Relaxed surfaces of ZrTiGe (P4/nmm)

Miller indices refer to the conventional cell with roughly a = 3.8 Å, c = 7.4 Å. A slab's termination, or an adsorbate's site, needn't be the most stable one. Unless it was free, the lattice is the bulk crystal's, which may come from another functional.

A (001) slab (16 Ge, 16 Ti and 16 Zr atoms, net moment 1.3 μB), relaxed in r2SCAN:
48
Lattice="5.4384 0 0 0 10.8095 0 0 0 27.789" pbc="T T F"
Zr 4.079 0 7.801
Zr 1.36 2.702 7.801
Zr 4.079 5.405 7.801
Zr 1.36 8.107 7.801
Ge 1.36 0 8.205
Ge 4.079 2.702 8.205
Ge 1.36 5.405 8.205
Ge 4.079 8.107 8.205
Ti 0 1.351 10.152
Ti 2.719 1.351 10.152
Ti 0 4.054 10.152
Ti 2.719 4.054 10.152
Ti 0 6.756 10.152
Ti 2.719 6.756 10.152
Ti 0 9.458 10.152
Ti 2.719 9.458 10.152
Ge 4.079 0 12.101
Ge 1.36 2.702 12.101
Ge 4.079 5.405 12.101
Ge 1.36 8.107 12.101
Zr 1.36 0 12.85
Zr 4.079 2.702 12.85
Zr 1.36 5.405 12.85
Zr 4.079 8.107 12.85
Zr 4.079 0 14.939
Zr 1.36 2.702 14.939
Zr 4.079 5.405 14.939
Zr 1.36 8.107 14.939
Ge 1.36 0 15.688
Ge 4.079 2.702 15.688
Ge 1.36 5.405 15.688
Ge 4.079 8.107 15.688
Ti 0 1.351 17.637
Ti 2.719 1.351 17.637
Ti 0 4.054 17.637
Ti 2.719 4.054 17.637
Ti 0 6.756 17.637
Ti 2.719 6.756 17.637
Ti 0 9.458 17.637
Ti 2.719 9.458 17.637
Ge 4.079 0 19.584
Ge 1.36 2.702 19.584
Ge 4.079 5.405 19.584
Ge 1.36 8.107 19.584
Zr 1.36 0 19.988
Zr 4.079 2.702 19.988
Zr 1.36 5.405 19.988
Zr 4.079 8.107 19.988

A (110) slab (8 Ge, 8 Ti and 8 Zr atoms, net moment 1.2 μB), relaxed in r2SCAN with the first 12 atoms held:
24
Lattice="5.4384 0 0 0 7.4414 0 0 0 24.4411" pbc="T T F"
Ge 1.36 1.935 10.202
Zr 4.079 2.669 10.202
Zr 1.36 4.772 10.202
Ge 4.079 5.507 10.202
Ti 0 0 11.536
Ti 2.719 0 11.536
Ge 4.079 1.921 12.905
Zr 1.36 2.674 12.905
Zr 4.079 4.768 12.905
Ge 1.36 5.521 12.905
Ti 0 0 14.273
Ti 2.719 0 14.273
Ge 4.079 1.942 7.429
Ge 1.36 5.499 7.429
Zr 1.36 2.744 7.641
Zr 4.079 4.698 7.641
Ti 0 0 8.743
Ti 2.719 0 8.743
Zr 4.079 2.635 15.505
Zr 1.36 4.807 15.505
Ge 1.36 2.02 15.754
Ge 4.079 5.421 15.754
Ti 0 0 16.837
Ti 2.719 0 16.837

A (112) slab (24 Ge, 24 Ti and 24 Zr atoms), relaxed in r2SCAN:
72
Lattice="9.2169 0 0 0 10.8095 0 0 0 26.934" pbc="T T F"
Zr 9.131 2.702 7.698
Zr 9.131 8.107 7.698
Ge 0.531 0 7.829
Ge 0.531 5.405 7.829
Ge 5.164 0 7.963
Ti 2.857 1.39 8.021
Ti 2.857 4.015 8.021
Ge 5.164 5.405 7.963
Ti 2.857 6.795 8.021
Ti 2.857 9.42 8.021
Zr 5.696 2.702 8.574
Zr 5.696 8.107 8.574
Zr 7.446 0 9.622
Zr 7.446 5.405 9.622
Ti 1.197 1.373 10.15
Ge 8.025 2.702 10.14
Ti 1.197 4.032 10.15
Ti 1.197 6.777 10.15
Ge 8.025 8.107 10.14
Ti 1.197 9.437 10.15
Ge 3.558 2.702 10.267
Ge 3.558 8.107 10.267
Zr 4.162 0 10.661
Zr 4.162 5.405 10.661
Zr 5.848 2.702 11.903
Zr 5.848 8.107 11.903
Ge 6.471 0 12.315
Ge 6.471 5.405 12.315
Ge 1.939 0 12.387
Ti 8.806 1.368 12.373
Ti 8.806 4.036 12.373
Ge 1.939 5.405 12.387
Ti 8.806 6.773 12.373
Ti 8.806 9.441 12.373
Zr 2.539 2.702 12.868
Zr 2.539 8.107 12.868
Zr 4.258 0 14.055
Zr 4.258 5.405 14.055
Ge 4.847 2.702 14.534
Ge 4.847 8.107 14.534
Ti 7.206 1.368 14.557
Ge 0.341 2.702 14.622
Ti 7.206 4.037 14.557
Ti 7.206 6.773 14.557
Ge 0.341 8.107 14.622
Ti 7.206 9.441 14.557
Zr 0.952 0 15.031
Zr 0.952 5.405 15.031
Zr 2.64 2.702 16.282
Zr 2.64 8.107 16.282
Ge 3.252 0 16.663
Ge 3.252 5.405 16.663
Ge 7.985 0 16.793
Ti 5.593 1.358 16.773
Ti 5.593 4.047 16.773
Ge 7.985 5.405 16.793
Ti 5.593 6.763 16.773
Ti 5.593 9.451 16.773
Zr 8.566 2.702 17.306
Zr 8.566 8.107 17.306
Zr 1.13 0 18.352
Zr 1.13 5.405 18.352
Ti 3.929 1.349 18.907
Ti 3.929 4.056 18.907
Ti 3.929 6.754 18.907
Ti 3.929 9.461 18.907
Ge 1.596 2.702 18.977
Ge 1.596 8.107 18.977
Ge 6.276 2.702 19.094
Ge 6.276 8.107 19.094
Zr 6.803 0 19.232
Zr 6.803 5.405 19.232
